Relaxed structures from a DFT study of these cases:
- a 2-atom Pt cluster on Si(111), with one H on each top Si atom
- a single Pt adatom on Si(111), with one H on each top Si atom
- a 3-atom Pt cluster on Si(111), with one H on each top Si atom

They can include metastable forms and reference structures, such as a clean host or a free molecule. Learned potentials proposed many of the starting structures, and made any amorphous part.

A slab (H18Pt3Si54), relaxed in r2SCAN+rVV10 with the first 27 atoms held:
75
Lattice="11.531 0 0 -5.7655 9.9861 0 0 0 28.5" pbc="T T F"
H 1.922 1.11 2
H 5.766 1.11 2
H 9.609 1.11 2
H 0 4.438 2
H 3.844 4.438 2
H 7.687 4.438 2
H -1.922 7.767 2
H 1.922 7.767 2
H 5.766 7.767 2
Si 1.922 1.11 3.496
Si 5.766 1.11 3.496
Si 9.609 1.11 3.496
Si 0 4.438 3.496
Si 3.844 4.438 3.496
Si 7.687 4.438 3.496
Si -1.922 7.767 3.496
Si 1.922 7.767 3.496
Si 5.766 7.767 3.496
Si 0 0 4.28
Si 3.844 0 4.28
Si 7.687 0 4.28
Si -1.922 3.329 4.28
Si 1.922 3.329 4.28
Si 5.766 3.329 4.28
Si -3.844 6.657 4.28
Si 0 6.657 4.28
Si 3.844 6.657 4.28
Si 1.924 3.336 6.637
Si 5.741 3.336 6.622
Si 9.588 3.314 6.618
Si 0.013 6.66 6.624
Si 3.842 6.681 6.642
Si 7.646 6.684 6.612
Si -1.924 9.977 6.643
Si 1.919 9.968 6.635
Si 0.006 0.026 6.671
Si -1.956 5.559 7.268
Si 3.836 2.211 7.436
Si 7.652 2.21 7.374
Si 1.929 5.55 7.435
Si 5.75 5.55 7.431
Si -0.009 8.867 7.449
Si -0.008 2.272 7.465
Si -3.839 8.877 7.479
Si 3.848 8.901 7.477
Si -1.956 5.496 9.574
Si 7.681 2.177 9.707
Si 0.094 2.146 9.831
Si 3.879 2.188 9.793
Si 1.966 5.522 9.794
Si 5.764 5.538 9.789
Si 0.022 8.832 9.816
Si -3.798 8.808 9.862
Si 3.872 8.882 9.86
Si 5.796 1.077 10.547
Si 9.614 1.147 10.513
Si 7.686 4.398 10.481
Si -0.033 4.546 10.489
Si -1.863 7.622 10.531
Si 1.997 1.046 10.596
Si 3.867 4.404 10.572
Si 1.953 7.735 10.576
Si 5.78 7.738 10.602
Pt -1.186 2.942 11.816
H 5.827 1.125 12.043
H 1.991 1.09 12.089
H 3.862 4.418 12.067
Pt -1.305 5.717 12.131
H 1.936 7.731 12.071
H 5.767 7.709 12.096
H -1.882 7.437 12.183
H 0.118 6.249 12.478
Pt 8.09 4.239 12.695
H 7.009 5.351 12.847
H 9.299 2.786 13.107

A slab (H18Pt3Si54), relaxed in r2SCAN+rVV10 with the first 27 atoms held:
75
Lattice="11.531 0 0 -5.7655 9.9861 0 0 0 28.5" pbc="T T F"
H 1.922 1.11 2
H 5.766 1.11 2
H 9.609 1.11 2
H 0 4.438 2
H 3.844 4.438 2
H 7.687 4.438 2
H -1.922 7.767 2
H 1.922 7.767 2
H 5.766 7.767 2
Si 1.922 1.11 3.496
Si 5.766 1.11 3.496
Si 9.609 1.11 3.496
Si 0 4.438 3.496
Si 3.844 4.438 3.496
Si 7.687 4.438 3.496
Si -1.922 7.767 3.496
Si 1.922 7.767 3.496
Si 5.766 7.767 3.496
Si 0 0 4.28
Si 3.844 0 4.28
Si 7.687 0 4.28
Si -1.922 3.329 4.28
Si 1.922 3.329 4.28
Si 5.766 3.329 4.28
Si -3.844 6.657 4.28
Si 0 6.657 4.28
Si 3.844 6.657 4.28
Si 0.023 0.012 6.615
Si 3.852 -0.001 6.637
Si 7.665 0.013 6.615
Si -1.921 3.329 6.634
Si 1.918 3.322 6.637
Si 5.762 3.336 6.637
Si 3.843 6.632 6.616
Si -3.844 6.656 6.634
Si -0.001 6.658 6.634
Si 3.844 8.877 7.261
Si -0.007 2.218 7.44
Si 3.844 2.219 7.427
Si 7.687 2.225 7.42
Si -1.922 5.548 7.424
Si 1.917 5.544 7.42
Si 5.768 5.555 7.441
Si -3.838 8.874 7.419
Si 0.005 8.87 7.44
Si 3.843 8.876 9.572
Si -0.001 2.214 9.809
Si 3.844 2.219 9.781
Si 7.69 2.221 9.78
Si -1.921 5.547 9.778
Si 1.919 5.548 9.78
Si 5.763 5.551 9.81
Si -3.842 8.873 9.779
Si 0.005 8.877 9.809
Si 9.604 1.045 10.479
Si 1.927 1.103 10.546
Si 5.769 1.116 10.546
Si -0.002 4.441 10.549
Si 3.837 4.436 10.546
Si 7.692 4.438 10.549
Si -1.923 7.763 10.549
Si 1.981 7.793 10.479
Si 5.714 7.804 10.478
H 1.938 1.092 12.043
H 5.774 1.129 12.043
H 3.824 4.431 12.043
H 7.706 4.428 12.045
H 0.001 4.456 12.044
H -1.937 7.756 12.044
Pt 9.175 0.348 12.582
Pt 2.802 7.776 12.581
Pt 5.321 8.529 12.579
H 9.806 1.729 12.925
H 6.201 7.293 12.923
H 1.291 7.632 12.924

A slab (H18Pt3Si54), relaxed in r2SCAN+rVV10 with the first 27 atoms held:
75
Lattice="11.531 0 0 -5.7655 9.9861 0 0 0 28.5" pbc="T T F"
H 1.922 1.11 2
H 5.766 1.11 2
H 9.609 1.11 2
H 0 4.438 2
H 3.844 4.438 2
H 7.687 4.438 2
H -1.922 7.767 2
H 1.922 7.767 2
H 5.766 7.767 2
Si 1.922 1.11 3.496
Si 5.766 1.11 3.496
Si 9.609 1.11 3.496
Si 0 4.438 3.496
Si 3.844 4.438 3.496
Si 7.687 4.438 3.496
Si -1.922 7.767 3.496
Si 1.922 7.767 3.496
Si 5.766 7.767 3.496
Si 0 0 4.28
Si 3.844 0 4.28
Si 7.687 0 4.28
Si -1.922 3.329 4.28
Si 1.922 3.329 4.28
Si 5.766 3.329 4.28
Si -3.844 6.657 4.28
Si 0 6.657 4.28
Si 3.844 6.657 4.28
Si 0.005 0 6.629
Si 3.844 0 6.648
Si 7.671 0.009 6.624
Si -1.922 3.329 6.632
Si 1.922 3.31 6.624
Si 5.763 3.324 6.629
Si -3.828 6.667 6.624
Si -0.003 6.662 6.629
Si 3.844 6.657 6.621
Si -0.003 2.216 7.421
Si 3.844 2.224 7.443
Si 7.686 2.223 7.421
Si -1.917 5.547 7.421
Si 1.92 5.532 7.366
Si 5.78 5.553 7.367
Si -3.848 8.874 7.443
Si 0.005 8.874 7.442
Si 3.832 8.886 7.368
Si 1.911 5.539 9.712
Si 5.78 5.542 9.713
Si 3.842 8.891 9.714
Si -0.002 2.213 9.775
Si 3.831 2.223 9.813
Si 7.684 2.225 9.775
Si -1.914 5.549 9.775
Si -3.839 8.864 9.814
Si 0.009 8.887 9.812
Si 9.603 1.103 10.521
Si 0.011 4.436 10.521
Si 7.685 4.447 10.521
Si 3.848 4.476 10.494
Si 1.951 7.745 10.491
Si 5.733 7.751 10.492
Si 1.911 1.102 10.557
Si 5.765 1.124 10.556
Si -1.908 7.761 10.556
H 9.609 1.059 12.018
H 0.047 4.463 12.018
H 7.646 4.464 12.018
H 1.899 1.111 12.052
H 5.779 1.13 12.052
H -1.908 7.745 12.052
Pt 4.312 5.211 12.576
Pt 2.346 6.958 12.569
Pt 4.84 7.788 12.565
H 6.34 7.946 12.947
H 1.461 8.18 12.947
H 3.695 3.834 12.953

A slab (H18Pt3Si54), relaxed in PBEsol with the first 27 atoms held:
75
Lattice="11.531 0 0 -5.7655 9.9861 0 0 0 28.5" pbc="T T F"
H 1.922 1.11 2
H 5.766 1.11 2
H 9.609 1.11 2
H 0 4.438 2
H 3.844 4.438 2
H 7.687 4.438 2
H -1.922 7.767 2
H 1.922 7.767 2
H 5.766 7.767 2
Si 1.922 1.11 3.496
Si 5.766 1.11 3.496
Si 9.609 1.11 3.496
Si 0 4.438 3.496
Si 3.844 4.438 3.496
Si 7.687 4.438 3.496
Si -1.922 7.767 3.496
Si 1.922 7.767 3.496
Si 5.766 7.767 3.496
Si 0 0 4.28
Si 3.844 0 4.28
Si 7.687 0 4.28
Si -1.922 3.329 4.28
Si 1.922 3.329 4.28
Si 5.766 3.329 4.28
Si -3.844 6.657 4.28
Si 0 6.657 4.28
Si 3.844 6.657 4.28
Si 0.024 0.013 6.613
Si 3.852 0 6.634
Si 7.664 0.014 6.613
Si -1.921 3.329 6.63
Si 1.917 3.321 6.634
Si 5.761 3.336 6.634
Si 3.843 6.63 6.614
Si -3.844 6.656 6.63
Si -0.001 6.658 6.63
Si 3.844 8.877 7.253
Si -0.008 2.218 7.435
Si 3.844 2.219 7.422
Si 7.687 2.226 7.414
Si -1.922 5.548 7.416
Si 1.916 5.544 7.414
Si 5.769 5.555 7.436
Si -3.837 8.873 7.414
Si 0.005 8.87 7.436
Si 3.844 8.876 9.569
Si 0.001 2.216 9.801
Si 3.844 2.219 9.774
Si 7.691 2.222 9.771
Si -1.922 5.548 9.766
Si 1.917 5.549 9.771
Si 5.763 5.547 9.801
Si -3.843 8.871 9.77
Si 0.001 8.879 9.801
Si 9.607 1.048 10.467
Si 1.927 1.101 10.534
Si 5.77 1.118 10.534
Si -0.003 4.443 10.536
Si 3.834 4.437 10.534
Si 7.693 4.437 10.536
Si -1.925 7.762 10.536
Si 1.975 7.795 10.467
Si 5.715 7.799 10.467
H 1.933 1.089 12.042
H 5.777 1.13 12.042
H 3.82 4.437 12.042
H 7.707 4.43 12.042
H -0.003 4.458 12.042
H -1.938 7.754 12.042
Pt 9.146 0.324 12.553
Pt 2.836 7.761 12.552
Pt 5.316 8.565 12.55
H 9.752 1.726 12.899
H 6.225 7.338 12.897
H 1.32 7.586 12.898

A slab (H18Pt3Si54), relaxed in rev-vdW-DF2 with the first 27 atoms held:
75
Lattice="11.531 0 0 -5.7655 9.9861 0 0 0 28.5" pbc="T T F"
H 1.922 1.11 2
H 5.766 1.11 2
H 9.609 1.11 2
H 0 4.438 2
H 3.844 4.438 2
H 7.687 4.438 2
H -1.922 7.767 2
H 1.922 7.767 2
H 5.766 7.767 2
Si 1.922 1.11 3.496
Si 5.766 1.11 3.496
Si 9.609 1.11 3.496
Si 0 4.438 3.496
Si 3.844 4.438 3.496
Si 7.687 4.438 3.496
Si -1.922 7.767 3.496
Si 1.922 7.767 3.496
Si 5.766 7.767 3.496
Si 0 0 4.28
Si 3.844 0 4.28
Si 7.687 0 4.28
Si -1.922 3.329 4.28
Si 1.922 3.329 4.28
Si 5.766 3.329 4.28
Si -3.844 6.657 4.28
Si 0 6.657 4.28
Si 3.844 6.657 4.28
Si 0.024 0.013 6.624
Si 3.852 -0.001 6.644
Si 7.664 0.014 6.624
Si -1.921 3.329 6.642
Si 1.917 3.322 6.644
Si 5.762 3.336 6.644
Si 3.843 6.63 6.624
Si -3.844 6.656 6.642
Si -0.001 6.658 6.642
Si 3.844 8.877 7.279
Si 3.844 2.219 7.441
Si 7.686 2.226 7.437
Si -1.922 5.548 7.442
Si 1.917 5.544 7.438
Si -3.837 8.874 7.437
Si -0.007 2.218 7.458
Si 5.768 5.555 7.459
Si 0.005 8.87 7.458
Si 3.844 8.876 9.6
Si 0 2.215 9.835
Si 3.844 2.219 9.801
Si 7.689 2.221 9.805
Si -1.922 5.548 9.803
Si 1.919 5.548 9.805
Si 5.762 5.549 9.836
Si -3.842 8.873 9.804
Si 0.003 8.879 9.835
Si 9.604 1.045 10.51
Si 1.98 7.794 10.51
Si 5.713 7.803 10.51
Si 1.929 1.104 10.578
Si 5.767 1.119 10.578
Si -0.002 4.442 10.583
Si 3.835 4.434 10.579
Si 7.693 4.438 10.583
Si -1.925 7.763 10.583
H 1.944 1.097 12.085
H 5.765 1.135 12.085
H 3.822 4.425 12.085
H 7.705 4.428 12.089
H 0 4.457 12.089
H -1.939 7.757 12.089
Pt 9.189 0.36 12.637
Pt 2.783 7.781 12.636
Pt 5.324 8.509 12.636
H 9.821 1.759 12.972
H 6.22 7.261 12.971
H 1.255 7.628 12.972
